Relaxed structures from a DFT study of an adlayer of CH3O on Ru/Si-terminated CsCl-type RuSi(110)

They can include metastable forms and reference structures, such as a clean host or a free molecule. Learned potentials proposed many of the starting structures, and made any amorphous part.

A slab (C12H36O12Ru32Si32), relaxed in rev-vdW-DF2 with the first 32 atoms held:
124
Lattice="10.1525 0 0 -3.3842 9.5719 0 0 0 25" pbc="T T F"
Ru 0.846 1.196 6
Si 3.384 1.196 6
Ru 5.922 1.196 6
Si 8.46 1.196 6
Si 0 3.59 6
Ru 2.538 3.59 6
Si 5.076 3.59 6
Ru 7.614 3.59 6
Ru -0.846 5.982 6
Si 1.692 5.982 6
Ru 4.23 5.982 6
Si 6.768 5.982 6
Si -1.692 8.375 6
Ru 0.846 8.375 6
Si 3.384 8.375 6
Ru 5.922 8.375 6
Si 0 0 8.072
Ru 2.538 0 8.072
Si 5.076 0 8.072
Ru 7.614 0 8.072
Ru -0.846 2.393 8.072
Si 1.692 2.393 8.072
Ru 4.23 2.393 8.072
Si 6.768 2.393 8.072
Si -1.692 4.786 8.072
Ru 0.846 4.786 8.072
Si 3.384 4.786 8.072
Ru 5.922 4.786 8.072
Ru -2.538 7.179 8.072
Si 0 7.179 8.072
Ru 2.538 7.179 8.072
Si 5.076 7.179 8.072
Ru 0.86 1.149 10.047
Ru 2.507 3.579 10.047
Ru 7.653 3.591 10.034
Ru -0.807 5.978 10.034
Ru 4.229 5.997 10.042
Ru 5.896 8.389 10.001
Ru 5.979 1.197 10.061
Si 8.504 1.196 10.146
Si 1.735 5.969 10.134
Si 6.767 5.953 10.105
Ru 0.843 8.394 10.06
Si 3.389 1.172 10.248
Si -1.718 8.384 10.152
Si 0.025 3.649 10.348
Si 4.985 3.638 10.261
Si 3.354 8.376 10.303
Si 6.725 2.495 11.982
Ru 7.501 7.092 11.991
Si -0.127 7.2 12.037
Ru -0.783 2.333 12.139
Ru 5.905 4.882 12.132
Si -3.332 9.496 12.116
Ru -0.89 9.542 12.137
Ru 7.798 0.008 12.168
Ru 4.165 2.412 12.16
Ru 2.432 7.217 12.191
Ru 0.833 4.945 12.252
Si 4.868 7.139 12.745
Si 1.747 2.639 12.82
Si 4.036 4.335 13.505
O 2.593 5.41 13.592
O 0.825 0.052 13.706
O 7.704 5.21 13.755
Si 2.017 9.003 13.808
O 5.515 1.185 13.856
H -0.423 1.7 13.909
O 0.279 9.066 13.987
O 8.162 0.292 14.147
Si -0.739 4.989 14.087
H 6.724 7.843 14.298
H 8.08 2.356 14.37
C 8.744 1.484 14.469
O 1.682 2.774 14.499
O 4.758 6.967 14.459
C -2.686 8.564 14.654
H 3.473 1.397 14.761
H 5.999 5.604 14.81
H -1.739 8.037 14.78
H 6.212 2.815 14.856
C 2.191 5.742 14.947
H 1.478 6.547 14.854
C 7.006 5.267 15.017
O -0.577 6.443 14.97
C 3.275 0.367 15.056
C 5.896 1.797 15.089
O 4.198 3.985 15.121
H 2.221 0.262 15.252
O -0.704 3.906 15.381
H 1.738 4.858 15.399
O 2.422 8.591 15.378
H 6.711 1.237 15.547
H 9.134 1.472 15.507
H 6.976 4.274 15.468
H 3.053 6.084 15.51
H -3.028 9 15.607
H 7.504 5.962 15.702
C 4.954 7.518 15.742
H 4.928 8.609 15.705
H 5.054 1.851 15.786
C 1.628 2.497 15.86
H 3.81 0.105 15.972
H 0.925 1.677 16.087
H 5.918 7.187 16.166
H 2.618 2.234 16.267
C -0.296 6.695 16.324
H 1.285 3.385 16.408
H 4.169 7.151 16.416
H 0.291 7.62 16.397
C 4.392 4.281 16.473
H 5.072 5.132 16.624
H 8.127 2.994 16.694
C -1.229 3.761 16.683
C 2.506 8.871 16.747
H 0.283 5.883 16.799
H -1.226 6.839 16.91
H 4.839 3.405 16.978
H 3.437 4.507 16.978
H 3.491 9.291 17.017
H 5.127 0.012 17.104
H -1.649 4.685 17.103
H 2.374 7.934 17.32
H -0.431 3.414 17.363

A slab (C12H36O12Ru32Si32), relaxed in rev-vdW-DF2 with the first 32 atoms held:
124
Lattice="10.1525 0 0 -3.3842 9.5719 0 0 0 25" pbc="T T F"
Ru 0.846 1.196 6
Si 3.384 1.196 6
Ru 5.922 1.196 6
Si 8.46 1.196 6
Si 0 3.59 6
Ru 2.538 3.59 6
Si 5.076 3.59 6
Ru 7.614 3.59 6
Ru -0.846 5.982 6
Si 1.692 5.982 6
Ru 4.23 5.982 6
Si 6.768 5.982 6
Si -1.692 8.375 6
Ru 0.846 8.375 6
Si 3.384 8.375 6
Ru 5.922 8.375 6
Si 0 0 8.072
Ru 2.538 0 8.072
Si 5.076 0 8.072
Ru 7.614 0 8.072
Ru -0.846 2.393 8.072
Si 1.692 2.393 8.072
Ru 4.23 2.393 8.072
Si 6.768 2.393 8.072
Si -1.692 4.786 8.072
Ru 0.846 4.786 8.072
Si 3.384 4.786 8.072
Ru 5.922 4.786 8.072
Ru -2.538 7.179 8.072
Si 0 7.179 8.072
Ru 2.538 7.179 8.072
Si 5.076 7.179 8.072
Ru 0.815 1.223 9.999
Ru 2.53 3.574 10.006
Ru -0.835 5.949 10.012
Ru 4.223 6.03 10.019
Ru 0.861 8.365 10.024
Si 3.402 1.168 10.122
Ru 5.966 1.189 10.066
Ru 7.602 3.532 10.108
Si 1.711 5.973 10.076
Si 6.839 5.976 10.136
Ru 5.948 8.397 10.053
Si 8.475 1.181 10.157
Si 4.996 3.631 10.205
Si -1.679 8.353 10.161
Si -0.018 3.609 10.255
Si 3.351 8.384 10.278
Ru 2.483 0.083 12.018
Ru 5.813 4.916 12.039
Ru 4.12 2.387 12.078
Ru 0.907 4.878 12.11
Ru -2.486 7.094 12.072
Ru 2.394 7.164 12.15
Ru -0.704 2.24 12.202
Ru 4.385 9.556 12.217
Si 6.646 2.48 12.291
Si -3.255 9.343 12.272
Si 4.819 7.072 12.724
Si -0.055 7.29 12.685
Si 1.747 2.546 12.757
O 7.836 5.304 13.427
Si 4.038 4.328 13.476
Si -0.855 4.375 13.456
Si 2.414 9.024 13.55
O 4.728 0.785 13.611
O 2.538 5.308 13.56
O 6.872 8.465 13.846
H 8.665 2.321 13.854
O 6.712 2.904 13.968
O 8.128 0.337 14.243
H 2.788 0.573 14.24
H -0.102 1.14 14.297
C 8.988 1.361 14.446
O 4.649 6.782 14.422
O -0.391 7.532 14.372
O 1.595 2.617 14.46
H 6.426 6.204 14.564
C 3.768 0.847 14.663
C 7.303 5.599 14.735
H 1.028 5.943 14.742
C 2.026 5.561 14.889
H 3.722 1.88 15.004
H -1.83 9.363 15.027
O 4.154 3.964 15.099
O -0.654 4.189 15.095
C -2.741 8.774 15.114
C 6.464 2.347 15.24
H 7.015 4.669 15.223
O 2.515 8.648 15.176
H 6.844 1.332 15.286
H -2.103 6.134 15.318
H 1.972 4.63 15.448
H 2.661 6.303 15.372
H 4.007 0.159 15.469
H 8.893 1.795 15.459
H 5.403 2.355 15.475
H -2.505 7.855 15.649
H 4.938 8.439 15.614
C 4.87 7.355 15.691
H 6.678 9.324 15.72
C 1.582 2.293 15.813
C -0.101 7.47 15.751
H 2.097 1.347 16.05
H 6.978 2.955 16.006
H 0.97 7.479 15.954
H 5.796 6.959 16.143
H 0.556 2.185 16.184
H -0.532 6.567 16.204
H -0.551 8.334 16.269
H 2.08 3.077 16.41
C 4.422 4.337 16.423
H 4.049 7.079 16.364
C -0.823 4.207 16.481
H 5.378 4.871 16.518
C 2.652 9.147 16.489
H 5.343 0.402 16.714
H 3.675 9.502 16.682
H -1.629 4.887 16.806
H 3.625 4.976 16.838
H -1.076 3.201 16.861
H 4.482 3.423 17.043
H 0.115 4.524 16.97
H 2.439 8.326 17.196

A slab (C12H36O12Ru32Si32), relaxed in rev-vdW-DF2 with the first 32 atoms held:
124
Lattice="10.1525 0 0 -3.3842 9.5719 0 0 0 25" pbc="T T F"
Ru 0.846 1.196 6
Si 3.384 1.196 6
Ru 5.922 1.196 6
Si 8.46 1.196 6
Si 0 3.59 6
Ru 2.538 3.59 6
Si 5.076 3.59 6
Ru 7.614 3.59 6
Ru -0.846 5.982 6
Si 1.692 5.982 6
Ru 4.23 5.982 6
Si 6.768 5.982 6
Si -1.692 8.375 6
Ru 0.846 8.375 6
Si 3.384 8.375 6
Ru 5.922 8.375 6
Si 0 0 8.072
Ru 2.538 0 8.072
Si 5.076 0 8.072
Ru 7.614 0 8.072
Ru -0.846 2.393 8.072
Si 1.692 2.393 8.072
Ru 4.23 2.393 8.072
Si 6.768 2.393 8.072
Si -1.692 4.786 8.072
Ru 0.846 4.786 8.072
Si 3.384 4.786 8.072
Ru 5.922 4.786 8.072
Ru -2.538 7.179 8.072
Si 0 7.179 8.072
Ru 2.538 7.179 8.072
Si 5.076 7.179 8.072
Ru 0.841 1.167 10.038
Ru 2.508 3.558 10.018
Ru -0.829 5.955 10.015
Ru 4.235 6.008 10.004
Ru 0.867 8.362 10.03
Ru 5.9 8.405 10.028
Si 3.439 1.149 10.133
Ru 5.985 1.183 10.07
Ru 7.583 3.556 10.096
Si 1.721 5.978 10.079
Si 6.801 5.962 10.121
Si 8.477 1.196 10.156
Si 4.989 3.605 10.209
Si -1.697 8.329 10.164
Si -0.014 3.618 10.262
Si 3.367 8.388 10.294
Ru 7.499 7.079 12.036
Ru -0.831 9.558 12.008
Ru 4.137 2.375 12.094
Ru 0.874 4.934 12.117
Ru 5.753 4.895 12.051
Ru 2.485 7.137 12.146
Si -3.262 9.467 12.138
Ru -0.743 2.346 12.157
Si 6.726 2.47 12.233
Ru 7.787 0.025 12.261
Si -0.055 7.242 12.545
Si 1.733 2.603 12.665
Si 4.909 7.101 12.803
Si 3.986 4.308 13.479
Si -0.902 4.419 13.536
O 4.539 0.648 13.578
O 2.528 5.322 13.584
Si 2.367 8.978 13.585
O 0.911 0.036 13.716
O 7.943 5.524 13.699
O 6.967 2.962 13.881
H -0.509 1.747 14.079
O 0.049 7.718 14.235
O 8.195 0.23 14.295
O 1.765 2.729 14.364
H -2.108 7.699 14.416
H 2.697 0.526 14.467
O 4.707 6.901 14.498
H 6.372 8.317 14.601
C -2.725 8.564 14.647
H 6.137 5.58 14.685
C 3.71 0.786 14.754
C 8.978 1.214 14.835
H 1.03 5.905 14.796
C 7.188 5.463 14.928
C 2.043 5.572 14.926
H 6.655 1.295 15.035
C 6.373 2.345 15.01
H 5.3 2.45 14.975
H 3.74 1.825 15.071
O 4.216 4.112 15.106
O -0.583 4.154 15.149
O 2.507 8.659 15.221
H 8.429 2.021 15.327
H 7.339 4.507 15.418
H 2.656 6.352 15.378
H 4.038 0.125 15.546
H 2.046 4.649 15.501
H 9.664 0.779 15.584
H 7.515 6.267 15.598
C -0.159 7.446 15.601
C 1.535 2.292 15.667
H -0.744 6.536 15.748
H -2.486 8.916 15.665
H 1.71 1.215 15.803
C 4.883 7.324 15.826
H 6.734 2.838 15.93
H 4.959 8.412 15.892
H 0.513 2.494 15.978
H 0.805 7.335 16.118
H -0.692 8.277 16.088
H 5.79 6.88 16.27
H 2.215 2.824 16.357
H 4.031 6.989 16.434
C 4.412 4.217 16.479
C -0.704 4.29 16.54
C 2.69 9.225 16.499
H 7.087 0.064 16.623
H 5.359 0.463 16.721
H 5.355 4.737 16.714
H -1.416 5.071 16.848
H 4.465 3.208 16.929
H -1.042 3.338 16.988
H 0.28 4.541 16.975
H 3.586 4.767 16.965
H 2.543 8.431 17.251
